Relaxed surfaces of SrHf2N3 (P-3m1)

Miller indices refer to the conventional cell with roughly a = 3.3 Å, c = 8.6 Å. A slab's termination, or an adsorbate's site, needn't be the most stable one. Unless it was free, the lattice is the bulk crystal's, which may come from another functional.

A (0001) slab (8 Hf, 12 N and 4 Sr atoms), relaxed in r2SCAN:
24
Lattice="3.2807 0 0 0 5.6823 0 0 0 32.4816" pbc="T T F"
Sr 0 5.555 7.791
N 1.64 0.885 9.497
N 0 3.842 9.633
Hf 0 1.923 10.511
Hf 1.64 4.712 10.641
N 0 0.026 11.988
N 1.64 2.819 11.958
Hf 1.64 0.951 13.3
Hf 0 3.779 13.325
N 0 1.897 14.422
N 1.64 4.73 14.422
Sr 0 0.001 16.234
Sr 1.64 2.84 16.248
N 1.64 0.944 18.059
N 0 3.793 18.06
Hf 0 1.89 19.182
Hf 1.64 4.744 19.156
N 0 0.022 20.523
N 1.64 2.815 20.494
Hf 0 3.811 21.841
Hf 1.64 0.918 21.971
N 1.64 4.682 22.849
N 0 1.956 22.984
Sr 1.64 2.968 24.691

A (0001) slab (4 Hf, 6 N and 2 Sr atoms), relaxed in r2SCAN with the first 5 atoms held:
12
Lattice="3.2807 0 0 -1.6403 2.8412 0 0 0 30.6689" pbc="T T F"
N 0 0 11.97
Hf 1.64 0.947 13.313
N 0 1.894 14.428
Sr 0 0 16.241
N 1.64 0.947 18.054
Sr 0 0 7.77
N 1.64 0.947 9.496
Hf 0 1.894 10.628
Hf 0 1.894 19.239
N 0 0 20.399
Hf 1.64 0.947 22.067
N 0 1.894 22.774

A (10-12) slab (10 Hf, 15 N and 5 Sr atoms), relaxed in r2SCAN:
30
Lattice="3.2807 0 0 0 10.2584 0 0 0 25.2931" pbc="T T F"
Sr 0 7.194 7.652
N 1.64 5.019 7.784
N 1.64 1.963 8.017
Hf 0 3.659 8.013
N 1.64 9.216 8.101
Hf 0 0.394 8.18
N 0 3.54 10.081
N 0 0.43 10.275
Hf 1.64 2.067 10.315
Sr 1.64 5.615 10.282
Hf 1.64 8.992 10.35
N 0 7.578 10.415
N 1.64 1.937 12.469
Hf 0 0.459 12.59
Sr 0 3.963 12.647
N 1.64 9.092 12.647
Hf 0 7.467 12.703
N 1.64 5.989 12.825
N 0 0.349 14.878
Hf 1.64 9.193 14.944
Sr 1.64 2.312 15.011
Hf 1.64 5.859 14.978
N 0 7.496 15.018
N 0 4.387 15.212
Hf 0 7.533 17.113
N 1.64 8.969 17.192
Hf 0 4.268 17.28
N 1.64 5.963 17.276
N 1.64 2.907 17.509
Sr 0 0.733 17.641

A (10-13) slab (24 Hf, 36 N and 12 Sr atoms), relaxed in r2SCAN:
72
Lattice="6.5614 0 0 1.6403 12.0663 0 0 0 27.4662" pbc="T T F"
Sr 6.563 0.738 6.993
N 1.591 2.106 8.379
N 4.971 2.106 8.375
Hf 3.282 3.355 8.637
Hf 6.56 3.508 8.714
N 1.647 5.006 8.833
N 4.913 4.999 8.84
Hf 3.279 6.615 9.133
Hf 6.565 6.654 9.15
N 1.643 8.004 9.191
N 4.921 8.006 9.157
Sr 3.282 10.081 9.233
Sr 6.558 10.1 9.245
N 1.64 11.999 10.261
N 4.921 11.993 10.318
Hf 1.643 1.313 10.371
Hf 4.918 1.318 10.373
N 3.28 3.017 10.723
N 6.561 3.025 10.755
Hf 1.65 4.648 11.095
Hf 4.912 4.653 11.096
N 3.283 6.124 11.149
N 6.559 6.132 11.162
Sr 1.641 8.147 11.726
Sr 4.919 8.154 11.716
N 3.278 10.041 12.309
N 6.564 10.039 12.305
Hf 4.921 11.449 12.405
Hf 1.639 11.452 12.401
N 1.638 1 12.715
N 4.924 1 12.714
Hf 3.281 2.601 12.995
Hf 6.562 2.608 13.003
N 1.639 4.063 13.168
N 4.922 4.063 13.169
Sr 3.28 6.045 13.735
Sr 6.562 6.045 13.732
N 1.642 8.028 14.298
N 4.92 8.028 14.297
Hf 3.28 9.483 14.463
Hf 6.561 9.49 14.471
N 1.643 11.091 14.751
N 4.918 11.091 14.753
Hf 1.642 0.639 15.065
Hf 4.921 0.642 15.061
N 3.278 2.052 15.161
N 6.564 2.05 15.157
Sr 1.64 3.944 15.74
Sr 4.923 3.937 15.75
N 3.283 5.958 16.304
N 6.559 5.967 16.318
Hf 1.631 7.443 16.371
Hf 4.931 7.438 16.37
N 3.281 9.065 16.711
N 6.562 9.074 16.744
N 4.921 0.098 17.148
Hf 1.638 10.778 17.096
Hf 4.924 10.772 17.093
N 1.641 0.092 17.206
Sr 3.284 1.99 18.221
Sr 6.56 2.01 18.233
N 1.638 4.087 18.276
N 4.921 4.085 18.309
Hf 3.277 5.436 18.316
Hf 6.563 5.476 18.333
N 1.633 7.085 18.633
N 4.929 7.092 18.626
Hf 3.282 8.583 18.752
Hf 6.56 8.736 18.829
N 1.69 9.984 19.087
N 4.871 9.984 19.091
Sr 3.279 11.353 20.473
